Relaxed crystal structures

Cr2F5 (C2/c), relaxed in r2SCAN+rVV10:
{"group": "C2/c", "cell": {"a": 7.719, "b": 7.367, "c": 7.082, "beta": 120.49}, "sites": [["Cr", "4c", 0.25, 0.25, 0], ["Cr", "4d", 0.25, 0.25, 0.5], ["F", "4e", 0, 0.1775, 0.25], ["F", "8f", 0.1315, 0.2192, 0.6792], ["F", "8f", 0.1735, 0.4962, 0.4573]]}

Cr2F5 (C2/c), relaxed in r2SCAN+U+rVV10:
{"group": "C2/c", "cell": {"a": 7.704, "b": 7.382, "c": 7.1, "beta": 120.44}, "sites": [["Cr", "4c", 0.25, 0.25, 0], ["Cr", "4d", 0.25, 0.25, 0.5], ["F", "4e", 0, 0.177, 0.25], ["F", "8f", 0.1309, 0.2185, 0.6782], ["F", "8f", 0.1724, 0.4956, 0.457]]}

Gd5S7 (C2/m), relaxed in r2SCAN+rVV10:
{"group": "C2/m", "cell": {"a": 12.954, "b": 3.842, "c": 11.645, "beta": 104.87}, "sites": [["Gd", "2a", 0, 0, 0], ["Gd", "4i", 0.1125, 0, 0.4214], ["Gd", "4i", 0.3013, 0, 0.1892], ["S", "2d", 0, 0.5, 0.5], ["S", "4i", 0.0413, 0, 0.7848], ["S", "4i", 0.2598, 0, 0.6481], ["S", "4i", 0.3408, 0, 0.9487]]}

V8O (P42/mnm), relaxed in r2SCAN+rVV10:
{"group": "P4_2/mnm", "cell": {"a": 8.657, "c": 2.954}, "sites": [["V", "4f", 0.1557, 0.1557, 0], ["V", "4f", 0.381, 0.381, 0], ["V", "8i", 0.1177, 0.6285, 0], ["O", "2a", 0, 0, 0]]}

V8O (P-1), relaxed in r2SCAN+rVV10:
{"group": "P-1", "cell": {"a": 4.342, "b": 4.92, "c": 5.273, "alpha": 97.7, "beta": 86.35, "gamma": 88.68}, "sites": [["O", "1a", 0, 0, 0], ["V", "2i", 0.2955, 0.152, 0.2221], ["V", "2i", 0.2462, 0.122, 0.6941], ["V", "2i", 0.2392, 0.6344, 0.941], ["V", "2i", 0.2526, 0.6275, 0.4413]]}
